Relaxed structures from a DFT study of the midpoint of the slip by 1/6[11-2] on (111) in a random fcc Cu0.75Ag0.25 alloy

They can include metastable forms and reference structures, such as a clean host or a free molecule. Learned potentials proposed many of the starting structures, and made any amorphous part.

The alloy (18 Ag and 54 Cu atoms), relaxed in r2SCAN with the slip held at 50% of its length:
72
Lattice="7.9138 -4.569 0 0 9.1381 0 0.6595 0.3808 12.9799" pbc="T T T"
Cu 4.057 5.287 0.989
Cu 6.589 5.3 1.04
Ag 1.234 5.355 1.042
Cu 7.819 -1.579 1.104
Cu 5.338 -1.507 1.114
Ag 2.664 -1.404 1.075
Cu 1.203 0.772 1.117
Ag 2.603 2.99 1.076
Cu 5.332 3.057 1.073
Cu 4 0.831 1.174
Cu 6.549 0.78 1.172
Cu 7.864 3.13 1.17
Cu 7.956 -3.042 3.226
Cu 3.939 -0.659 3.243
Cu 6.687 -0.714 3.17
Cu 2.581 1.426 3.244
Cu 5.318 1.509 3.191
Ag 4.001 3.785 3.242
Ag 5.34 6.178 3.247
Cu 7.802 1.559 3.257
Cu 1.263 3.724 3.288
Cu 6.66 3.824 3.252
Ag 2.581 6.117 3.296
Cu 1.238 8.457 3.268
Ag 5.329 -0.114 5.337
Cu 7.981 -0.064 5.279
Cu 1.312 2.218 5.325
Cu 6.551 2.427 5.331
Cu 6.65 -2.355 5.381
Cu 2.563 -0.037 5.368
Ag 3.938 2.275 5.429
Cu 7.881 4.637 5.402
Cu 2.596 4.53 5.489
Cu 5.312 4.627 5.47
Cu 3.93 6.79 5.501
Ag 1.211 6.87 5.484
Ag 7.946 -1.592 7.471
Cu 1.312 0.713 7.546
Ag 6.699 0.89 7.5
Cu 3.964 5.262 7.513
Cu 6.601 5.286 7.526
Cu 5.184 -1.702 7.55
Ag 3.934 0.726 7.638
Cu 2.685 3.073 7.601
Cu 5.309 3.149 7.577
Cu 7.939 3.175 7.627
Cu 1.417 5.326 7.562
Cu 2.619 7.615 7.564
Cu 6.608 3.784 9.638
Cu 5.35 5.911 9.578
Cu 7.887 -3.181 9.744
Ag 6.481 -0.836 9.703
Cu 5.278 1.628 9.736
Cu 7.966 1.601 9.677
Cu 4.042 3.764 9.681
Ag 2.728 6.15 9.714
Cu 1.3 8.443 9.713
Cu 3.845 -0.646 9.767
Cu 2.602 1.52 9.774
Ag 1.343 3.78 9.768
Ag 4.635 7.126 11.807
Cu 0.721 0.431 11.945
Cu 3.235 0.505 11.926
Cu 4.577 2.712 11.878
Ag 7.333 2.71 11.914
Cu 3.281 4.835 11.872
Cu 5.982 4.915 11.852
Cu 1.988 7.352 11.889
Cu 7.341 -1.987 11.974
Ag 5.888 0.413 11.999
Cu 1.933 2.617 11.979
Cu 0.641 4.883 11.961

The alloy (18 Ag and 54 Cu atoms), relaxed in r2SCAN with the slip held at 50% of its length:
72
Lattice="7.9136 -4.5689 0 0 9.1378 0 -0.6595 0.3807 12.9826" pbc="T T T"
Cu 6.014 1.129 1.127
Ag 4.557 -1.096 1.222
Cu 0.655 1.172 1.216
Cu 3.165 1.173 1.158
Cu 4.545 3.348 1.205
Cu 1.973 3.365 1.194
Ag 7.211 3.477 1.161
Ag 3.298 5.668 1.176
Cu 7.363 -1.223 1.32
Cu 1.901 -1.081 1.303
Cu 0.724 5.665 1.316
Cu 5.998 -3.33 1.357
Cu 1.917 1.876 3.327
Ag 4.553 1.882 3.278
Cu 7.295 -2.75 3.4
Ag 6.002 -0.499 3.426
Cu 3.154 -0.407 3.409
Cu 0.669 -0.309 3.43
Ag 7.383 1.912 3.381
Cu 0.818 4.109 3.354
Cu 3.306 4.203 3.371
Cu 5.899 4.3 3.373
Cu 2.06 6.501 3.397
Cu 4.594 6.427 3.463
Cu 0.627 2.55 5.418
Cu 3.181 2.703 5.417
Cu 2.066 5.007 5.404
Cu 7.27 -4.159 5.527
Cu 1.912 0.423 5.529
Ag 5.982 2.715 5.539
Cu 4.603 4.968 5.477
Cu 3.297 7.22 5.483
Cu 5.917 -2.053 5.615
Ag 4.527 0.348 5.625
Cu 0.802 7.315 5.558
Ag 7.394 0.292 5.671
Cu 2.012 -1.064 7.61
Cu 0.613 1.134 7.628
Ag 1.871 3.408 7.552
Cu 7.339 3.497 7.635
Cu 5.997 -3.45 7.708
Cu 7.131 -1.268 7.73
Cu 4.642 -1.159 7.731
Ag 4.637 3.378 7.732
Ag 3.305 5.78 7.688
Cu 0.673 5.89 7.7
Cu 5.914 1.028 7.789
Cu 3.213 1.095 7.756
Cu 3.334 -0.422 9.733
Cu 5.887 -0.475 9.804
Ag 0.728 -0.328 9.83
Cu 4.527 1.922 9.835
Ag 7.177 1.957 9.84
Ag 0.656 4.148 9.827
Cu 7.203 -2.671 9.863
Cu 4.653 -2.625 9.862
Cu 2.049 1.9 9.889
Cu 3.329 4.192 9.917
Cu 5.912 4.294 9.855
Cu 2.027 6.479 9.876
Cu 3.219 7.273 11.847
Ag 4.558 0.406 11.883
Cu 5.859 2.737 11.925
Cu 1.985 4.927 11.946
Cu 6.026 -1.93 12.042
Cu -0.598 0.423 11.952
Cu 0.711 2.569 12.021
Cu 3.218 2.692 12.001
Cu 1.935 0.367 12.064
Ag 7.281 0.382 12.127
Ag 4.623 5.029 12.079
Cu 0.696 7.278 12.118

The alloy (18 Ag and 54 Cu atoms), relaxed in r2SCAN with the slip held at 50% of its length:
72
Lattice="7.9136 -4.5689 0 0 9.1378 0 0 -0.7615 12.9798" pbc="T T T"
Cu 6.578 0.796 1.046
Ag 5.257 -1.48 1.126
Cu 3.797 0.827 1.057
Cu 0.099 3.005 1.14
Cu 2.612 3.001 1.095
Cu 1.405 5.29 1.096
Cu 2.606 -1.444 1.196
Cu 1.303 0.818 1.163
Cu 5.223 2.908 1.174
Ag 7.912 3.044 1.198
Cu 6.666 -3.771 1.264
Ag 3.95 5.274 1.287
Ag 5.195 0.806 3.219
Cu 2.591 0.689 3.312
Cu 1.471 2.938 3.307
Cu 3.944 3.144 3.315
Ag 0.095 5.354 3.252
Ag 6.683 -1.677 3.389
Cu 3.847 -1.602 3.41
Cu 0.07 0.651 3.378
Cu 6.541 3.203 3.389
Cu 2.656 5.349 3.478
Cu 5.278 5.306 3.508
Cu 1.368 7.651 3.48
Cu 1.293 1.41 5.398
Cu 3.845 1.568 5.374
Cu 2.722 3.838 5.41
Cu 2.579 -0.723 5.541
Ag 6.654 1.57 5.491
Cu 5.252 3.824 5.485
Cu 3.946 6.079 5.511
Cu 0.012 8.413 5.528
Cu 6.58 -3.188 5.616
Ag 5.194 -0.785 5.579
Ag 0.144 3.73 5.613
Cu 1.44 6.162 5.561
Ag 2.548 2.247 7.533
Cu 1.269 -0.001 7.622
Cu 0.079 6.931 7.616
Cu 2.655 6.928 7.617
Cu 7.8 -2.387 7.705
Cu 5.291 -2.292 7.712
Cu 3.888 -0.063 7.745
Cu 6.577 -0.113 7.747
Ag 5.308 2.231 7.703
Ag 3.954 4.634 7.696
Cu 6.652 4.56 7.704
Cu 1.324 4.733 7.677
Cu 3.981 -1.577 9.739
Cu 7.866 -3.809 9.841
Cu 6.537 -1.608 9.774
Cu 5.194 0.78 9.819
Ag 7.826 0.819 9.8
Ag 1.347 3.007 9.799
Cu 6.575 3.147 9.836
Ag 1.365 7.678 9.827
Cu 2.718 0.745 9.874
Cu 3.991 3.043 9.899
Cu 2.695 5.342 9.889
Cu 5.3 5.373 9.854
Ag 5.188 -0.718 11.877
Cu 3.866 6.119 11.925
Cu 6.676 -3.08 11.956
Cu 2.571 -0.759 12.042
Cu 0.036 -0.72 12.009
Cu 1.355 1.436 11.995
Cu 3.881 1.571 11.971
Cu 6.561 1.593 11.97
Ag 0.024 3.791 12.024
Cu 2.663 3.821 11.983
Ag 5.313 3.847 12.028
Cu 1.383 6.116 12.03

The alloy (18 Ag and 54 Cu atoms), relaxed in r2SCAN with the slip held at 50% of its length:
72
Lattice="7.9136 -4.5689 0 0 9.1378 0 0.6595 0.3807 12.9859" pbc="T T T"
Ag 7.885 3.105 1.041
Ag 5.272 -1.502 1.142
Cu 3.84 0.781 1.127
Cu 6.551 0.801 1.101
Cu 2.63 2.976 1.106
Cu 5.209 2.974 1.093
Cu 1.374 5.267 1.119
Cu 6.686 -3.722 1.196
Cu 1.33 0.793 1.163
Cu 0.104 2.982 1.169
Ag 3.927 5.29 1.196
Cu 2.597 7.66 1.172
Cu 2.586 1.493 3.245
Ag 8.037 1.514 3.197
Cu 1.47 3.741 3.189
Cu 6.529 3.921 3.211
Cu 7.973 -3.122 3.343
Cu 3.843 -0.788 3.338
Ag 5.216 1.526 3.259
Cu 3.929 3.795 3.314
Cu 2.704 6.144 3.332
Cu 1.353 8.442 3.335
Ag 6.679 -0.886 3.381
Cu 5.246 6.032 3.373
Cu 4.6 -1.915 5.45
Cu 1.938 2.547 5.371
Ag 7.307 2.735 5.445
Cu 3.402 5.005 5.393
Cu 0.692 0.417 5.525
Cu 3.216 0.407 5.488
Cu 4.517 2.708 5.461
Ag 0.777 4.841 5.545
Cu 5.955 4.979 5.453
Cu 2.099 7.298 5.48
Cu 7.236 -2.054 5.644
Ag 5.838 0.361 5.659
Ag 3.185 3.408 7.539
Cu 3.316 -1.074 7.573
Cu 1.931 1.143 7.602
Cu 1.976 5.866 7.624
Cu 0.747 8.058 7.585
Cu 7.323 -3.444 7.697
Cu 5.951 -1.156 7.735
Cu 7.261 1.036 7.742
Cu 0.542 3.339 7.696
Ag 5.973 3.363 7.692
Ag 4.626 5.776 7.66
Cu 4.515 1.092 7.768
Cu 4.639 -0.433 9.743
Cu 5.965 -2.624 9.83
Cu 7.19 -0.452 9.78
Ag 2.04 -0.319 9.797
Cu 0.612 1.909 9.819
Cu 5.848 1.911 9.819
Ag 1.986 4.157 9.808
Cu 7.245 4.282 9.804
Ag 0.585 6.53 9.787
Cu 3.361 1.898 9.888
Cu 4.643 4.174 9.878
Cu 3.367 6.474 9.859
Cu 4.542 -1.879 11.901
Cu 7.335 -1.925 11.941
Ag 5.841 0.419 11.902
Cu 0.706 0.456 11.938
Cu 7.191 2.717 11.924
Cu 2.011 2.592 12.01
Cu 4.533 2.7 11.98
Cu 3.313 4.945 11.968
Ag 5.983 4.989 11.976
Cu 2.071 7.238 11.993
Cu 3.235 0.386 12.055
Ag 0.668 4.946 12.052

The alloy (18 Ag and 54 Cu atoms), relaxed in r2SCAN with the slip held at 50% of its length:
72
Lattice="7.9136 -4.5689 0 0 9.1378 0 -0.6595 0.3807 12.9639" pbc="T T T"
Ag 5.282 -1.504 1.102
Cu 1.34 0.785 1.131
Cu 3.854 0.797 1.111
Cu 6.576 0.805 1.122
Cu 2.625 2.988 1.094
Cu 5.212 2.994 1.095
Ag -0.022 7.655 1.096
Cu 6.664 -3.757 1.176
Cu 2.607 -1.467 1.154
Cu 0.113 2.959 1.15
Cu 1.337 5.275 1.179
Ag 3.906 5.306 1.179
Cu 0.031 1.417 3.244
Cu 2.581 1.493 3.22
Ag 5.204 1.533 3.25
Cu 1.462 3.732 3.217
Ag 6.675 -0.879 3.325
Cu 3.845 -0.793 3.279
Cu 1.357 -0.706 3.311
Cu 3.959 3.804 3.29
Cu 6.553 3.907 3.286
Cu 5.278 6.044 3.348
Ag 0.102 6.117 3.337
Cu 2.689 6.145 3.309
Cu 1.287 2.16 5.248
Cu 2.733 4.614 5.252
Cu 3.991 -2.299 5.353
Cu 0.043 -0.005 5.388
Cu 2.57 0.027 5.4
Cu 3.755 2.326 5.375
Cu 5.254 4.644 5.379
Cu 6.651 -2.442 5.502
Ag 5.185 -0.038 5.544
Cu 1.477 6.916 5.483
Ag 6.575 2.361 5.574
Ag 0.14 4.495 5.588
Cu 0.602 1.161 7.543
Ag 1.957 3.335 7.479
Cu 1.969 -1.046 7.603
Cu 3.325 1.031 7.618
Ag 4.728 3.35 7.598
Ag 3.245 5.759 7.595
Cu 5.955 -3.41 7.671
Cu 4.589 -1.183 7.736
Cu 7.103 -1.233 7.704
Cu 7.341 3.582 7.67
Cu 0.595 5.928 7.674
Cu 5.934 0.995 7.79
Cu 3.322 -0.404 9.718
Ag 0.685 4.148 9.748
Cu 7.201 -2.674 9.796
Cu 4.62 -2.637 9.793
Cu 5.872 -0.48 9.785
Ag 0.722 -0.304 9.82
Cu 2.069 1.888 9.807
Cu 4.532 1.929 9.771
Ag 7.173 1.965 9.823
Cu 3.332 4.174 9.815
Cu 5.912 4.282 9.781
Cu 2.042 6.484 9.837
Cu 7.289 -4.132 11.946
Cu 6.015 -1.941 11.907
Ag 4.539 0.444 11.87
Cu 3.207 2.707 11.934
Cu 5.874 2.73 11.936
Cu 1.983 4.949 11.936
Ag 4.642 4.99 11.939
Cu 3.225 7.275 11.863
Cu 1.933 0.392 12.027
Ag 7.278 0.357 12.041
Cu 0.694 2.577 11.954
Cu 0.75 7.237 12.002

The alloy (18 Ag and 54 Cu atoms), relaxed in r2SCAN with the slip held at 50% of its length:
72
Lattice="7.9136 -4.5689 0 0 9.1378 0 0 -0.7615 12.9766" pbc="T T T"
Ag 5.277 -1.492 1.046
Cu 2.592 -1.484 1.132
Cu 1.342 0.774 1.141
Cu 3.842 0.786 1.067
Cu 6.552 0.814 1.068
Cu 0.125 2.959 1.147
Cu 2.636 2.982 1.115
Cu 5.211 3.003 1.059
Ag 7.881 3.091 1.057
Cu 1.351 5.259 1.149
Cu 6.678 -3.736 1.167
Ag 3.919 5.31 1.175
Cu 3.831 -0.797 3.243
Cu 2.577 1.491 3.237
Ag 5.199 1.537 3.179
Cu 1.471 3.724 3.235
Cu 6.562 3.927 3.247
Cu 5.271 -3.091 3.346
Ag 6.669 -0.881 3.279
Cu 1.342 -0.706 3.309
Cu 0.044 1.431 3.271
Cu 3.958 3.818 3.296
Ag 0.12 6.091 3.259
Cu 2.693 6.13 3.307
Cu 3.957 -2.295 5.347
Cu 1.285 2.16 5.322
Cu 3.831 2.32 5.332
Cu 2.726 4.632 5.302
Cu 0.03 0.026 5.427
Cu 2.572 0.041 5.396
Ag 6.637 2.348 5.43
Cu 5.262 4.587 5.374
Cu 1.448 6.931 5.442
Cu 6.581 -2.44 5.477
Ag 5.186 -0.029 5.466
Ag 0.149 4.479 5.546
Cu 2.672 -1.412 7.441
Ag 2.518 3.074 7.448
Cu 0.055 7.668 7.547
Cu 6.649 -3.855 7.583
Cu 7.804 -1.683 7.578
Cu 5.315 -1.515 7.561
Cu 6.584 0.649 7.615
Cu 1.298 0.71 7.596
Cu 3.876 0.695 7.626
Ag 3.964 5.439 7.581
Cu 1.343 5.534 7.597
Ag 5.267 2.966 7.65
Cu 3.984 -1.531 9.631
Cu 6.522 -1.593 9.697
Cu 5.209 0.904 9.711
Cu 7.853 -3.825 9.78
Cu 2.723 0.74 9.846
Ag 7.861 0.773 9.784
Ag 1.31 2.934 9.815
Cu 6.615 3.144 9.808
Cu 5.296 5.387 9.806
Ag 1.395 7.654 9.752
Cu 3.939 3.069 9.869
Cu 2.689 5.285 9.87
Ag 5.186 -0.688 11.788
Cu 3.876 6.14 11.844
Cu 6.688 -3.073 11.883
Cu 0.054 -0.707 11.92
Cu 3.87 1.569 11.945
Cu 6.544 1.587 11.899
Ag 5.314 3.861 11.944
Cu 2.581 -0.768 12.006
Cu 1.361 1.423 12.006
Ag 0.005 3.785 12.046
Cu 2.635 3.799 11.971
Cu 1.399 6.088 11.984

The alloy (18 Ag and 54 Cu atoms), relaxed in r2SCAN with the slip held at 50% of its length:
72
Lattice="7.9136 -4.5689 0 0 9.1378 0 0.6595 0.3807 12.9758" pbc="T T T"
Ag 5.265 -1.501 1.047
Cu 3.829 0.778 1.044
Cu 5.211 3.001 1.023
Cu 6.666 -3.735 1.133
Cu 1.342 0.781 1.126
Cu 6.546 0.814 1.065
Cu 0.116 2.971 1.132
Cu 2.643 2.982 1.112
Ag 7.884 3.098 1.058
Ag 3.934 5.298 1.128
Cu 2.595 7.656 1.12
Cu 1.376 5.261 1.154
Cu 7.949 -3.135 3.24
Cu 3.832 -0.794 3.244
Cu 2.574 1.484 3.225
Ag 5.194 1.538 3.162
Ag 8.05 1.517 3.247
Cu 1.465 3.716 3.223
Cu 6.556 3.928 3.218
Ag 6.664 -0.873 3.273
Cu 3.954 3.821 3.267
Cu 2.711 6.126 3.286
Cu 5.27 6.053 3.323
Cu 1.346 8.431 3.301
Cu 1.278 2.165 5.294
Cu 3.824 2.318 5.306
Cu 2.716 4.618 5.282
Cu 5.264 4.592 5.329
Cu 3.958 6.845 5.345
Cu 2.573 0.029 5.406
Ag 6.656 2.343 5.396
Cu 7.935 4.599 5.379
Cu 1.467 6.927 5.447
Cu 6.579 -2.424 5.466
Ag 8.054 -0.087 5.542
Ag 5.186 -0.026 5.474
Ag 2.519 3.029 7.448
Cu 1.283 0.743 7.507
Cu 8.014 3.118 7.507
Cu 6.662 5.304 7.529
Ag 3.954 5.398 7.535
Cu 2.68 7.695 7.519
Cu 7.796 -1.644 7.599
Cu 5.287 -1.524 7.587
Cu 6.569 0.646 7.635
Cu 3.872 0.71 7.621
Ag 5.28 2.996 7.559
Cu 1.343 5.506 7.593
Cu 6.569 3.859 9.631
Cu 5.302 6.125 9.639
Cu 7.842 -3.085 9.689
Cu 6.535 -0.883 9.655
Cu 4.027 -0.734 9.682
Cu 5.142 1.548 9.663
Ag 7.798 1.545 9.686
Ag 1.322 3.762 9.745
Cu 2.696 1.535 9.779
Cu 4.015 3.845 9.804
Cu 2.771 6.141 9.807
Ag 1.379 8.421 9.752
Ag 5.849 0.407 11.801
Cu 4.491 7.217 11.799
Cu 7.359 -1.905 11.871
Cu 3.21 0.343 11.934
Cu 0.716 0.508 11.948
Cu 4.529 2.67 11.922
Cu 7.227 2.749 11.906
Cu 3.283 4.905 11.931
Ag 5.975 4.995 11.854
Cu 2.048 2.611 12.018
Cu 2.047 7.234 11.992
Ag 0.694 4.988 12.053
